Relaxed structures from a DFT study of atomic Si adsorbed on Ni/Si-terminated NiSi(111)

They can include metastable forms and reference structures, such as a clean host or a free molecule. Learned potentials proposed many of the starting structures, and made any amorphous part.

A slab (Ni42Si49), relaxed in rev-vdW-DF2 with the first 51 atoms held:
91
Lattice="12.2077 0 0 -3.6401 9.4845 0 0 0 22.5" pbc="T T F"
Si 10.925 0.632 6
Si 5.643 3.794 6
Si 0.36 6.955 6
Ni 10.224 2.833 6.214
Ni 4.942 5.995 6.214
Ni -0.341 9.156 6.214
Si 5.426 0.475 6.349
Si 0.144 3.637 6.349
Si 7.069 6.798 6.349
Si 1.746 1.488 6.425
Si 8.671 4.65 6.425
Si 3.389 7.811 6.425
Ni 3.874 2.291 6.56
Ni -1.409 5.453 6.56
Ni 5.516 8.614 6.56
Si 8.455 1.331 6.774
Si 3.172 4.492 6.774
Si -2.11 7.654 6.774
Ni 6.365 2.25 7.511
Ni 1.083 5.412 7.511
Ni 8.008 8.573 7.511
Ni -0.119 1.743 7.78
Ni 6.806 4.905 7.78
Ni 1.523 8.066 7.78
Si 9.998 2.662 8.517
Si 4.716 5.824 8.517
Si -0.567 8.985 8.517
Ni 2.372 1.702 8.731
Ni 9.297 4.863 8.731
Ni 4.015 8.025 8.731
Si 6.102 0.357 8.942
Si 4.499 2.505 8.866
Si 0.82 3.518 8.942
Si -0.783 5.667 8.866
Si 7.745 6.68 8.942
Si 6.142 8.828 8.866
Ni 8.229 1.16 9.077
Ni 2.947 4.321 9.077
Ni -2.336 7.483 9.077
Si 0.603 0.2 9.291
Si 7.528 3.361 9.291
Si 2.246 6.522 9.291
Ni 10.721 1.119 10.028
Ni 5.438 4.28 10.028
Ni 0.156 7.441 10.028
Ni 4.236 0.612 10.297
Ni -1.046 3.773 10.297
Ni 5.879 6.934 10.297
Si 2.147 1.531 11.033
Si 9.072 4.692 11.033
Si 3.789 7.854 11.033
Ni 6.731 0.56 11.217
Ni 1.456 3.722 11.226
Ni 8.361 6.882 11.254
Si 8.862 1.346 11.412
Si 3.588 4.516 11.434
Si -1.707 7.662 11.412
Si 5.175 2.376 11.469
Si -0.101 5.526 11.47
Si 6.818 8.7 11.457
Ni 0.379 0.008 11.581
Ni 7.303 3.172 11.578
Ni 2.034 6.334 11.597
Si -0.309 2.228 11.781
Si 6.601 5.386 11.792
Si 1.331 8.55 11.806
Ni 9.783 3.133 12.522
Ni -0.787 9.451 12.516
Ni 4.481 6.316 12.595
Ni 3.309 2.575 12.836
Ni -1.97 5.757 12.849
Ni 4.942 8.915 12.818
Si 6.551 0.39 13.567
Si 1.279 3.395 13.611
Si 8.216 6.55 13.647
Ni 5.726 2.51 13.732
Ni 0.41 5.636 13.723
Ni 7.391 8.797 13.68
Si 7.885 3.17 13.939
Si -2.673 9.473 13.93
Si 9.558 1.242 14.021
Ni -0.454 1.817 13.967
Si 4.244 4.336 14.036
Ni 6.435 5.003 13.982
Si 2.544 6.082 14.011
Si -1.032 7.549 14.032
Ni 1.184 8.14 14.001
Si -1.097 4.012 14.239
Si 4.155 0.874 14.261
Si 5.888 7.224 14.33
Si 3.683 7.989 14.822

A slab (Ni42Si49), relaxed in rev-vdW-DF2 with the first 51 atoms held:
91
Lattice="12.2077 0 0 -3.6401 9.4845 0 0 0 22.5" pbc="T T F"
Si 10.925 0.632 6
Si 5.643 3.794 6
Si 0.36 6.955 6
Ni 10.224 2.833 6.214
Ni 4.942 5.995 6.214
Ni -0.341 9.156 6.214
Si 5.426 0.475 6.349
Si 0.144 3.637 6.349
Si 7.069 6.798 6.349
Si 1.746 1.488 6.425
Si 8.671 4.65 6.425
Si 3.389 7.811 6.425
Ni 3.874 2.291 6.56
Ni -1.409 5.453 6.56
Ni 5.516 8.614 6.56
Si 8.455 1.331 6.774
Si 3.172 4.492 6.774
Si -2.11 7.654 6.774
Ni 6.365 2.25 7.511
Ni 1.083 5.412 7.511
Ni 8.008 8.573 7.511
Ni -0.119 1.743 7.78
Ni 6.806 4.905 7.78
Ni 1.523 8.066 7.78
Si 9.998 2.662 8.517
Si 4.716 5.824 8.517
Si -0.567 8.985 8.517
Ni 2.372 1.702 8.731
Ni 9.297 4.863 8.731
Ni 4.015 8.025 8.731
Si 6.102 0.357 8.942
Si 4.499 2.505 8.866
Si 0.82 3.518 8.942
Si -0.783 5.667 8.866
Si 7.745 6.68 8.942
Si 6.142 8.828 8.866
Ni 8.229 1.16 9.077
Ni 2.947 4.321 9.077
Ni -2.336 7.483 9.077
Si 0.603 0.2 9.291
Si 7.528 3.361 9.291
Si 2.246 6.522 9.291
Ni 10.721 1.119 10.028
Ni 5.438 4.28 10.028
Ni 0.156 7.441 10.028
Ni 4.236 0.612 10.297
Ni -1.046 3.773 10.297
Ni 5.879 6.934 10.297
Si 2.147 1.531 11.033
Si 9.072 4.692 11.033
Si 3.789 7.854 11.033
Ni 1.444 3.726 11.225
Ni 8.364 6.891 11.241
Ni 6.717 0.565 11.254
Si 8.866 1.352 11.409
Si 5.167 2.375 11.427
Si 3.572 4.516 11.417
Si -1.7 7.665 11.414
Si -0.105 5.527 11.494
Si 6.824 8.709 11.459
Ni 0.384 0.009 11.592
Ni 7.325 3.164 11.559
Ni 2.034 6.335 11.59
Si -0.302 2.235 11.794
Si 6.617 5.389 11.781
Si 1.302 8.55 11.792
Ni 9.796 3.146 12.531
Ni 4.45 6.28 12.626
Ni -0.812 9.463 12.552
Ni 3.287 2.577 12.848
Ni 4.941 8.938 12.811
Ni -1.984 5.769 12.865
Si 6.551 0.181 13.639
Ni 5.819 2.436 13.61
Si 1.299 3.483 13.635
Si 8.208 6.616 13.648
Ni 0.46 5.703 13.733
Ni 7.376 8.857 13.706
Si 7.918 3.175 13.938
Si 4.349 4.194 13.933
Si 0.937 0.065 13.96
Si 9.527 1.234 14.008
Ni -0.48 1.875 13.983
Ni 6.486 4.989 13.968
Si 2.525 6.612 13.973
Si -1.125 7.566 14.043
Ni 1.031 8.253 13.99
Si 4.206 0.952 14.243
Si -1.065 4.071 14.249
Si 5.869 7.289 14.206
Si 4.322 5.993 15.468
